Relaxed structures from a DFT study of these cases:
- a regular Si-Si bond with added F near the interface of nitrided SiO2 on Si(001)
- a regular Si-Si bond near the interface of nitrided SiO2 on Si(001)

They can include metastable forms and reference structures, such as a clean host or a free molecule. Learned potentials proposed many of the starting structures, and made any amorphous part.

A periodic cell (FH5N9O79Si169, charge +1), relaxed in r2SCAN:
263
Lattice="12.1738 0 0 0 12.1738 0 0.1774 0.0424 29.7856" pbc="T T T"
O 0.768 5.782 0.112
O 4.88 9.887 0.15
O 7.244 2.599 0.291
Si 10.72 11.719 0.321
Si 1.632 0.29 0.35
Si 8.793 3.05 0.539
Si 4.057 5.391 0.523
Si 5.811 1.915 0.639
O 1.297 3.431 0.644
Si 10.779 7.884 0.585
Si 6.387 10.373 0.589
Si 8.502 6.996 0.722
Si 3.438 9.305 0.69
Si 0.096 6.348 1.536
Si 9.816 1.258 1.72
Si 1.437 2.213 1.725
Si 3.795 7.317 1.826
Si 10.959 9.877 1.805
Si 4.89 3.671 1.87
Si 8.64 4.963 1.876
Si 7.367 8.652 1.893
Si 6.144 0.042 1.981
Si 2.432 10.943 1.962
Si 11.667 1.842 3.08
Si 10.584 5.441 3.085
Si 1.876 6.809 3.064
Si 8.059 0.616 3.208
Si 3.115 2.981 3.213
Si 6.765 4.325 3.184
Si 5.575 7.929 3.226
Si 9.183 9.285 3.241
Si 0.608 10.304 3.246
Si 4.28 11.636 3.265
Si 2.51 4.948 4.386
Si 9.874 7.324 4.44
Si 0.035 0.034 4.52
Si 7.417 2.476 4.521
Si 11.089 3.638 4.511
Si 3.764 1.255 4.639
Si 6.18 6.117 4.58
Si 1.266 8.506 4.584
Si 4.911 9.764 4.562
Si 8.592 11.026 4.657
Si 0.746 4.371 5.785
Si 1.897 0.573 5.884
Si 5.613 1.861 5.94
Si 9.234 3.086 5.9
Si 4.306 5.51 5.86
Si 8.046 6.726 5.865
Si 11.616 7.899 5.92
Si 3.097 9.137 5.925
Si 6.733 10.374 5.939
Si 10.441 11.595 5.972
Si 1.693 2.61 6.973
Si 5.016 3.723 7.247
Si 9.688 1.216 7.288
Si 8.627 4.916 7.264
Si 0.077 6.081 7.285
Si 3.705 7.304 7.273
Si 7.375 8.526 7.258
Si 11.009 9.726 7.292
Si 2.466 10.948 7.3
Si 6.103 12.177 7.304
F 0.311 2.427 8.033
Si 3.236 3.106 8.642
Si 6.799 4.329 8.637
Si 1.884 6.711 8.65
Si 5.539 7.909 8.625
Si 9.174 9.131 8.649
Si 7.903 0.592 8.675
Si 10.422 5.492 8.654
Si 0.648 10.322 8.657
Si 4.283 11.562 8.652
Si 11.188 1.733 8.983
Si 3.663 1.218 9.987
Si 7.325 2.46 9.986
Si 2.489 4.894 10.017
Si 6.138 6.118 10.035
Si 9.78 7.313 10.031
Si 1.248 8.506 10.047
Si 4.885 9.719 10
Si 8.546 10.938 10.021
Si 10.898 3.731 10.146
Si 12.19 12.103 10.064
Si 5.489 1.847 11.321
Si 1.847 0.61 11.38
Si 9.079 3.093 11.431
Si 0.663 4.259 11.393
Si 4.305 5.531 11.415
Si 7.954 6.712 11.418
Si 11.585 7.92 11.418
Si 3.069 9.118 11.405
Si 6.702 10.329 11.357
Si 10.359 11.528 11.403
Si 9.801 1.246 12.669
Si 1.284 2.433 12.742
Si 4.955 3.671 12.702
Si 6.054 12.174 12.651
Si 8.523 4.888 12.817
Si 12.202 6.078 12.764
Si 3.688 7.348 12.842
Si 7.317 8.541 12.769
Si 10.965 9.742 12.806
Si 2.403 10.934 12.758
Si 7.92 0.647 13.89
Si 3.163 3.046 14.04
Si 11.622 1.806 14.071
Si 10.398 5.405 14.143
Si 9.126 9.161 14.137
Si 4.245 11.549 14.059
Si 6.716 4.249 14.166
Si 1.807 6.722 14.161
Si 5.542 7.966 14.219
Si 0.591 10.35 14.21
Si 8.495 11.118 15.335
Si 3.732 1.219 15.402
Si 7.375 2.351 15.393
Si 2.501 4.832 15.386
Si 9.773 7.269 15.4
Si 11.019 3.561 15.517
Si 6.13 6.049 15.54
Si 12.163 0.039 15.555
Si 1.158 8.517 15.609
Si 4.935 9.873 15.574
Si 5.723 1.273 16.658
Si 9.338 2.405 16.697
Si 0.86 3.863 16.733
Si 7.916 6.964 16.749
Si 6.59 11.216 16.729
Si 10.086 12.167 16.715
Si 1.843 0.91 16.762
Si 4.139 5.812 16.759
Si 3.158 8.883 16.824
Si 11.361 8.064 16.902
H 10.772 9.431 16.946
O 3.661 7.345 17.047
O 7.26 8.493 17.024
O 1.367 2.398 17.298
H 5.541 1.837 18.022
O 0.722 4.89 17.986
O 2.317 12.146 18.024
O 8.996 3.21 18.125
O 4.203 5.156 18.252
N 9.936 11.329 18.257
O 0.398 10.478 18.386
N 7.158 10.793 18.387
Si 7.025 9.087 18.535
N 2.986 9.48 18.461
Si 1.936 10.79 18.837
Si 8.394 6.675 19.042
O 5.544 8.696 19.008
Si 8.453 11.654 19.125
Si 11.183 10.575 19.219
O 8.178 1.084 19.305
Si 11.179 7.459 19.257
O 8.112 8.268 19.438
Si 8.363 2.687 19.531
O 7.126 5.821 19.549
Si 0.829 5.218 19.567
Si 4.058 8.73 19.62
N 9.936 6.198 19.685
O 0.415 6.787 19.747
Si 3.792 5.586 19.771
O 6.887 3.273 19.911
O 3.69 7.19 19.974
O 2.325 4.972 20.117
N 10.959 9.014 20.058
O 11.868 4.332 20.304
O 1.947 11.02 20.433
O 11.324 11.703 20.396
Si 6.533 4.721 20.565
O 8.75 11.14 20.638
Si 10.352 4.789 20.713
O 4.936 4.92 20.707
N 9.384 3.29 20.808
O 4.058 9.635 20.969
Si 10.082 11.667 21.442
Si 2.924 10.581 21.647
Si 10.748 9.008 21.799
O 7.341 4.994 21.946
O 9.819 0.89 22.112
Si 9.311 2.397 22.324
O 10.477 5.339 22.254
O 9.447 8.17 22.258
O 3.478 11.954 22.288
O 10.492 10.488 22.44
O 12.064 8.47 22.577
O 2.194 9.704 22.778
O 7.846 2.249 23.041
O 5.852 0.516 23.072
O 10.388 3.006 23.349
Si 7.051 5.647 23.395
Si 4.313 0.328 23.545
Si 10.992 4.488 23.539
O 5.454 5.533 23.479
O 7.438 7.213 23.549
O 0.427 4.446 23.606
Si 0.965 9.1 23.614
Si 8.751 8.157 23.732
Si 6.991 1.229 23.984
O 2.901 5.24 24.005
O 3.86 1.781 24.143
O 8.405 9.647 24.297
O 7.796 4.778 24.542
O 7.928 0.073 24.563
Si 4.373 5.431 24.643
O 1.435 7.902 24.591
O 0.38 10.268 24.555
Si 1.576 4.641 24.714
H 9.66 7.522 24.68
O 4.166 11.404 24.726
O 10.382 5.039 24.926
Si 8.749 10.996 25.139
O 10.303 11.458 25.074
O 6.19 1.952 25.238
Si 4.635 2.459 25.427
O 1.878 3.288 25.542
O 4.665 4.08 25.493
O 4.511 6.786 25.517
Si 8.98 4.639 25.643
Si 11.674 10.917 25.726
O 1.105 5.647 25.867
O 5.365 9.387 25.877
Si 0.9 7.221 25.957
Si 4.365 10.652 26.124
O 9.06 3.137 26.246
O 11.502 7.435 26.225
Si 5.264 7.865 26.463
O 0.374 12.047 26.479
O 2.979 10.009 26.689
O 8.385 10.759 26.696
O 6.74 7.36 26.805
N 3.78 2.038 26.888
O 8.714 5.644 26.86
O 11.261 9.883 26.892
Si 2.3 2.927 27.064
O 1.696 7.785 27.234
O 4.867 11.739 27.237
O 9.218 8.193 27.263
Si 10.816 8.406 27.312
O 10.816 1.484 27.466
Si 8.149 7.006 27.486
Si 9.414 2.263 27.569
Si 12.261 0.839 27.747
H 7.288 1.334 27.719
O 1.172 2.016 27.742
Si 2.866 8.753 27.717
N 8.251 1.047 27.84
O 4.297 7.975 27.766
Si 4.226 0.839 28.03
O 2.355 4.24 28.041
Si 8.465 11.548 28.104
O 9.569 3.309 28.821
O 11.357 8.107 28.795
O 9.881 11.33 28.891
O 2.971 0.401 28.965
O 5.365 1.475 28.993
O 7.321 10.847 29.009
H 5.138 5.626 29.145
O 7.937 6.787 29.063
O 2.565 9.224 29.223
N 0.231 0.102 29.335
Si 2.108 4.706 29.587

A periodic cell (FH5N9O79Si169, charge +1), relaxed in HSE06:
263
Lattice="12.1738 0 0 0 12.1738 0 0.1774 0.0424 29.7856" pbc="T T T"
O 0.722 5.774 0.136
O 4.874 9.866 0.178
O 7.21 2.607 0.336
Si 10.701 11.746 0.332
Si 1.61 0.313 0.363
Si 8.758 3.063 0.564
Si 4.006 5.402 0.551
Si 10.755 7.906 0.603
Si 6.366 10.384 0.618
Si 5.774 1.928 0.665
O 1.277 3.434 0.672
Si 8.484 7.016 0.737
Si 3.423 9.303 0.71
Si 0.064 6.365 1.551
Si 9.787 1.275 1.739
Si 1.405 2.221 1.756
Si 10.937 9.901 1.814
Si 4.834 3.681 1.889
Si 8.601 4.984 1.886
Si 3.756 7.318 1.863
Si 7.345 8.664 1.915
Si 6.097 0.053 2.011
Si 2.418 10.956 1.958
Si 11.635 1.86 3.101
Si 10.55 5.474 3.078
Si 1.837 6.798 3.1
Si 8.023 0.631 3.22
Si 6.709 4.353 3.171
Si 5.548 7.938 3.244
Si 9.164 9.31 3.249
Si 0.596 10.322 3.24
Si 3.075 2.982 3.255
Si 4.231 11.658 3.303
Si 2.444 4.931 4.441
Si 9.851 7.351 4.443
Si 0.031 0.043 4.521
Si 7.332 2.503 4.49
Si 11.044 3.68 4.496
Si 6.137 6.122 4.594
Si 1.252 8.531 4.582
Si 4.893 9.778 4.571
Si 3.691 1.256 4.7
Si 8.578 11.046 4.672
Si 9.148 3.153 5.812
Si 0.663 4.363 5.841
Si 4.264 5.501 5.876
Si 8.015 6.75 5.856
Si 11.598 7.954 5.912
Si 3.083 9.148 5.93
Si 6.72 10.393 5.941
Si 1.816 0.628 5.958
Si 5.569 1.87 5.952
Si 10.441 11.64 5.964
Si 9.706 1.338 7.178
Si 1.304 2.57 7.193
Si 8.576 4.939 7.249
Si 6.146 0.031 7.31
Si 4.908 3.696 7.274
Si 0.045 6.136 7.268
Si 3.693 7.308 7.277
Si 7.366 8.546 7.253
Si 11.014 9.772 7.303
Si 2.478 10.966 7.304
Si 11.473 2.307 8.335
Si 7.987 0.65 8.645
Si 6.744 4.321 8.619
Si 10.379 5.595 8.62
Si 1.892 6.651 8.644
Si 5.541 7.907 8.62
Si 9.173 9.164 8.635
Si 4.317 11.56 8.648
Si 3.094 3.055 8.653
Si 0.725 10.182 8.665
F 11.909 0.879 9.252
Si 3.69 1.202 9.984
Si 7.355 2.477 9.959
Si 10.99 3.825 10.017
Si 2.526 4.87 10.033
Si 6.152 6.119 10.026
Si 9.773 7.369 10.03
Si 4.914 9.716 9.994
Si 8.585 10.973 9.994
Si 1.299 8.403 10.073
Si 0.21 11.738 10.303
Si 5.529 1.838 11.3
Si 9.188 3.074 11.314
Si 6.744 10.33 11.334
Si 0.697 4.263 11.378
Si 4.339 5.521 11.414
Si 7.975 6.703 11.404
Si 11.604 7.886 11.423
Si 3.114 9.084 11.409
Si 10.384 11.463 11.441
Si 1.967 0.545 11.462
Si 9.864 1.244 12.62
Si 6.094 12.165 12.633
Si 1.308 2.414 12.723
Si 4.994 3.655 12.684
Si 8.596 4.85 12.75
Si 12.224 6.053 12.773
Si 3.727 7.324 12.848
Si 7.348 8.532 12.753
Si 10.998 9.686 12.838
Si 2.475 10.865 12.815
Si 7.977 0.638 13.844
Si 3.196 3.031 14.017
Si 11.658 1.785 14.053
Si 6.782 4.225 14.116
Si 10.421 5.383 14.139
Si 9.147 9.125 14.146
Si 4.316 11.52 14.072
Si 1.835 6.706 14.156
Si 5.584 7.952 14.211
Si 0.627 10.316 14.226
Si 8.541 11.111 15.304
Si 3.766 1.201 15.38
Si 7.425 2.33 15.353
Si 2.53 4.812 15.371
Si 9.79 7.241 15.41
Si 12.199 0.023 15.537
Si 11.052 3.534 15.496
Si 6.178 6.02 15.504
Si 1.192 8.487 15.62
Si 4.991 9.848 15.579
Si 5.769 1.256 16.615
Si 1.878 0.889 16.743
Si 9.373 2.38 16.675
Si 0.889 3.837 16.714
Si 4.18 5.793 16.727
Si 6.639 11.201 16.7
Si 10.125 12.154 16.695
Si 7.93 6.942 16.754
Si 3.202 8.865 16.82
Si 11.381 8.059 16.897
H 10.802 9.432 16.917
O 3.724 7.332 17.009
O 7.255 8.461 17.024
O 1.402 2.374 17.273
H 5.598 1.829 17.975
O 0.729 4.858 17.966
O 2.344 12.117 17.996
O 9.031 3.189 18.099
O 4.234 5.144 18.22
N 9.977 11.325 18.237
O 0.427 10.451 18.383
N 7.209 10.785 18.35
Si 7.05 9.083 18.526
N 3.018 9.46 18.455
Si 1.966 10.77 18.824
Si 8.413 6.669 19.045
O 5.575 8.732 19.037
Si 8.492 11.652 19.095
Si 11.194 7.453 19.249
Si 11.211 10.561 19.209
O 8.211 1.079 19.274
O 8.137 8.262 19.422
Si 8.392 2.68 19.505
Si 0.845 5.207 19.54
O 7.157 5.818 19.571
Si 4.082 8.721 19.626
Si 3.818 5.569 19.737
N 9.959 6.193 19.675
O 0.433 6.774 19.71
O 6.917 3.267 19.879
O 3.735 7.172 19.946
O 2.346 4.969 20.075
N 10.973 9.005 20.052
O 11.887 4.331 20.291
O 1.98 11.02 20.415
O 11.354 11.692 20.38
Si 6.551 4.7 20.556
O 8.781 11.144 20.607
Si 10.372 4.784 20.703
O 4.952 4.89 20.673
N 9.398 3.29 20.791
O 4.046 9.602 20.987
Si 10.106 11.671 21.416
Si 2.923 10.569 21.649
Si 10.744 9.015 21.792
O 7.323 4.957 21.957
O 9.844 0.897 22.073
O 10.489 5.326 22.243
Si 9.317 2.392 22.308
O 9.437 8.194 22.254
O 3.48 11.936 22.296
O 10.498 10.497 22.422
O 12.05 8.478 22.583
O 2.167 9.712 22.774
O 7.857 2.221 23.026
O 5.837 0.52 23.069
O 10.383 3.002 23.339
Si 7.035 5.646 23.39
Si 10.98 4.482 23.54
O 5.437 5.559 23.466
O 7.441 7.206 23.523
Si 4.305 0.321 23.553
O 0.412 4.447 23.628
Si 0.942 9.12 23.621
Si 8.739 8.166 23.725
Si 6.98 1.227 23.977
O 2.886 5.261 24.006
O 3.842 1.767 24.153
O 8.379 9.644 24.311
O 7.897 0.066 24.571
O 7.765 4.786 24.552
Si 4.363 5.444 24.634
O 1.403 7.931 24.608
O 0.358 10.295 24.551
Si 1.569 4.658 24.722
H 9.653 7.533 24.668
O 4.168 11.4 24.738
O 10.345 5.035 24.913
O 10.269 11.448 25.08
O 6.176 1.962 25.218
Si 8.717 10.993 25.156
Si 4.621 2.465 25.422
O 4.656 4.085 25.466
O 4.512 6.79 25.515
O 1.884 3.313 25.552
Si 8.952 4.646 25.648
Si 11.645 10.922 25.728
O 1.103 5.668 25.87
O 5.348 9.394 25.904
Si 0.881 7.236 25.971
Si 4.351 10.661 26.143
O 11.484 7.424 26.25
O 9.037 3.154 26.267
Si 5.247 7.869 26.473
O 0.324 12.056 26.493
O 2.969 10.016 26.708
O 8.357 10.78 26.717
O 6.719 7.368 26.826
N 3.777 2.064 26.896
O 8.69 5.656 26.86
O 11.245 9.874 26.882
Si 2.289 2.941 27.073
O 1.672 7.805 27.244
O 9.199 8.197 27.255
Si 10.794 8.406 27.32
O 4.833 11.758 27.252
O 10.798 1.522 27.489
Si 8.131 7.015 27.494
Si 9.39 2.284 27.592
O 1.158 2.017 27.721
Si 2.852 8.758 27.728
Si 12.234 0.857 27.756
H 7.269 1.354 27.766
O 4.271 7.965 27.765
N 8.233 1.064 27.864
Si 4.206 0.864 28.044
O 2.325 4.239 28.068
Si 8.446 11.567 28.126
O 9.528 3.325 28.846
O 11.316 8.126 28.81
O 9.867 11.354 28.901
O 2.95 0.447 28.983
O 5.344 1.489 29.012
O 7.934 6.809 29.072
O 7.314 10.874 29.052
H 5.095 5.638 29.181
O 2.563 9.22 29.237
N 0.209 0.132 29.348
Si 2.068 4.71 29.611

A periodic cell (FH5N9O79Si169, charge -1), relaxed in HSE06:
263
Lattice="12.1738 0 0 0 12.1738 0 0.1774 0.0424 29.7856" pbc="T T T"
O 0.731 5.747 0.152
O 4.874 9.837 0.179
O 7.212 2.593 0.318
Si 10.699 11.733 0.343
Si 1.612 0.298 0.381
Si 8.759 3.049 0.57
O 1.29 3.391 0.649
Si 4.019 5.381 0.572
Si 10.769 7.881 0.616
Si 6.365 10.367 0.624
Si 5.779 1.919 0.678
Si 8.496 6.995 0.748
Si 3.425 9.277 0.731
Si 0.068 6.332 1.576
Si 9.789 1.264 1.746
Si 1.408 2.206 1.772
Si 10.947 9.883 1.814
Si 4.852 3.667 1.915
Si 8.609 4.962 1.9
Si 3.751 7.291 1.89
Si 7.351 8.646 1.911
Si 6.098 0.04 2.011
Si 2.422 10.936 1.968
Si 11.637 1.843 3.115
Si 10.556 5.437 3.099
Si 1.833 6.757 3.135
Si 8.022 0.619 3.223
Si 6.733 4.33 3.207
Si 5.558 7.924 3.248
Si 9.17 9.288 3.247
Si 3.079 2.974 3.265
Si 0.597 10.306 3.253
Si 4.237 11.647 3.31
Si 9.856 7.325 4.443
Si 0.032 0.029 4.538
Si 7.373 2.481 4.534
Si 11.055 3.65 4.534
Si 2.428 4.888 4.497
Si 6.147 6.114 4.606
Si 1.248 8.507 4.594
Si 4.898 9.762 4.574
Si 3.701 1.252 4.7
Si 8.579 11.029 4.659
Si 9.199 3.084 5.89
Si 0.662 4.275 5.925
Si 4.27 5.504 5.886
Si 8.028 6.727 5.871
Si 11.592 7.918 5.919
Si 3.083 9.142 5.928
Si 6.728 10.383 5.938
Si 1.835 0.622 5.955
Si 5.58 1.861 5.955
Si 10.425 11.61 5.963
Si 6.141 0.02 7.306
Si 9.8 1.275 7.279
Si 1.265 2.468 7.305
Si 4.922 3.704 7.268
Si 8.601 4.913 7.265
Si 0.044 6.104 7.279
Si 3.686 7.312 7.287
Si 7.371 8.534 7.255
Si 11.017 9.748 7.285
Si 2.469 10.962 7.282
Si 7.985 0.629 8.63
Si 3.106 3.102 8.64
Si 6.755 4.314 8.624
Si 5.542 7.912 8.622
Si 9.177 9.154 8.632
Si 4.304 11.594 8.65
Si 11.597 1.893 8.651
Si 10.405 5.525 8.652
Si 1.859 6.712 8.658
Si 0.653 10.351 8.661
Si 12.174 0.039 9.966
Si 3.725 1.291 9.976
Si 7.386 2.471 9.96
Si 11.038 3.723 10.009
Si 2.503 4.911 10.029
Si 6.147 6.118 10.023
Si 9.778 7.342 10.02
Si 1.246 8.511 10.038
Si 4.908 9.726 9.989
Si 8.567 10.97 9.997
F 2.458 11.09 10.134
Si 1.913 0.487 11.273
Si 5.553 1.871 11.298
Si 9.204 3.098 11.319
Si 6.73 10.337 11.326
Si 10.4 11.575 11.334
Si 0.695 4.268 11.394
Si 4.328 5.534 11.41
Si 7.968 6.719 11.396
Si 11.595 7.921 11.404
Si 3.078 9.128 11.407
Si 9.835 1.264 12.624
Si 6.073 12.179 12.624
Si 1.334 2.372 12.653
Si 4.989 3.673 12.685
Si 8.588 4.872 12.742
Si 7.341 8.553 12.744
Si 12.219 6.085 12.751
Si 3.709 7.348 12.821
Si 11.004 9.78 12.752
Si 2.418 10.921 12.813
Si 7.952 0.661 13.843
Si 11.667 1.816 14.015
Si 3.171 3.043 13.994
Si 6.773 4.252 14.111
Si 10.42 5.413 14.122
Si 1.829 6.723 14.143
Si 9.165 9.183 14.088
Si 4.275 11.555 14.056
Si 5.566 7.971 14.19
Si 0.602 10.345 14.219
Si 8.531 11.134 15.294
Si 3.759 1.234 15.377
Si 7.407 2.355 15.353
Si 2.523 4.828 15.355
Si 9.789 7.291 15.369
Si 12.183 0.058 15.52
Si 11.047 3.553 15.474
Si 6.167 6.049 15.491
Si 1.179 8.509 15.601
Si 4.971 9.876 15.552
Si 5.758 1.275 16.616
Si 1.865 0.916 16.729
Si 9.366 2.405 16.657
Si 0.88 3.856 16.696
Si 4.167 5.819 16.709
Si 7.931 6.976 16.717
Si 6.627 11.218 16.684
Si 10.115 12.183 16.679
Si 3.191 8.887 16.798
Si 11.374 8.073 16.882
O 3.712 7.355 17.025
O 7.248 8.485 17.02
H 10.795 9.444 16.952
O 1.388 2.398 17.278
H 5.595 1.828 17.987
O 0.717 4.874 17.961
O 2.328 12.149 17.997
O 9.025 3.204 18.099
O 4.23 5.166 18.21
N 9.971 11.351 18.236
N 7.198 10.802 18.35
N 3.016 9.487 18.445
O 0.425 10.464 18.387
Si 7.046 9.101 18.518
Si 1.964 10.796 18.812
Si 8.413 6.684 19.009
O 5.576 8.744 19.047
Si 8.484 11.666 19.084
Si 11.189 7.462 19.227
Si 11.201 10.574 19.194
O 8.203 1.091 19.292
O 8.133 8.271 19.412
Si 8.386 2.693 19.496
Si 0.839 5.221 19.528
O 7.158 5.83 19.546
Si 4.074 8.738 19.607
Si 3.812 5.59 19.72
N 9.951 6.202 19.669
O 0.424 6.786 19.714
O 6.912 3.281 19.882
O 3.722 7.191 19.943
N 10.965 9.015 20.043
O 2.342 4.986 20.07
O 11.886 4.344 20.293
O 1.981 11.044 20.409
O 11.35 11.694 20.381
Si 6.547 4.724 20.535
O 8.771 11.152 20.602
Si 10.368 4.798 20.693
O 4.949 4.918 20.663
N 9.394 3.3 20.789
O 4.038 9.608 20.982
Si 10.097 11.674 21.405
Si 2.916 10.576 21.637
Si 10.735 9.021 21.776
O 7.323 4.98 21.938
O 9.841 0.899 22.072
O 10.489 5.331 22.241
O 9.429 8.198 22.248
Si 9.316 2.396 22.296
O 3.48 11.934 22.304
O 10.484 10.5 22.417
O 12.035 8.483 22.581
O 2.152 9.723 22.764
O 7.857 2.221 23.026
O 5.842 0.51 23.076
O 10.384 3.001 23.331
Si 7.043 5.645 23.381
Si 10.985 4.481 23.531
O 5.445 5.547 23.468
O 7.443 7.205 23.534
Si 4.309 0.311 23.559
O 0.418 4.44 23.623
Si 0.933 9.121 23.612
Si 8.742 8.168 23.721
Si 6.985 1.225 23.978
O 2.894 5.256 24.006
O 3.846 1.758 24.157
O 8.376 9.643 24.313
O 7.779 4.776 24.533
O 7.906 0.065 24.572
Si 4.371 5.437 24.634
O 1.403 7.927 24.592
O 0.357 10.287 24.559
Si 1.573 4.654 24.719
H 9.663 7.537 24.66
O 4.172 11.391 24.744
O 10.355 5.026 24.91
O 10.273 11.436 25.088
O 6.178 1.959 25.217
Si 8.719 10.989 25.162
Si 4.623 2.457 25.429
O 4.661 4.078 25.466
O 4.526 6.786 25.51
O 1.891 3.313 25.551
Si 8.959 4.635 25.64
Si 11.647 10.912 25.742
O 1.105 5.669 25.86
O 5.354 9.39 25.91
Si 0.884 7.238 25.96
O 11.489 7.426 26.239
Si 4.356 10.657 26.154
O 9.041 3.145 26.264
Si 5.255 7.862 26.477
O 0.326 12.047 26.499
O 2.977 10.009 26.719
O 8.357 10.773 26.719
O 8.69 5.651 26.843
O 6.726 7.363 26.832
N 3.776 2.058 26.897
O 11.252 9.863 26.895
Si 2.288 2.939 27.078
O 1.679 7.805 27.23
O 9.206 8.187 27.249
Si 10.802 8.392 27.33
O 4.834 11.759 27.255
O 10.795 1.509 27.48
Si 8.14 7.004 27.5
Si 9.389 2.275 27.596
O 1.15 2.016 27.707
Si 2.857 8.748 27.739
Si 12.233 0.849 27.767
H 7.268 1.354 27.827
O 4.274 7.95 27.762
N 8.232 1.054 27.862
Si 4.204 0.863 28.056
O 2.329 4.237 28.067
Si 8.444 11.556 28.135
O 9.527 3.317 28.844
O 11.323 8.087 28.81
O 9.868 11.341 28.9
O 2.941 0.445 28.98
O 5.343 1.492 29.014
O 7.304 10.863 29.045
O 7.956 6.783 29.071
H 5.093 5.626 29.191
O 2.568 9.194 29.246
N 0.209 0.125 29.351
Si 2.081 4.689 29.626
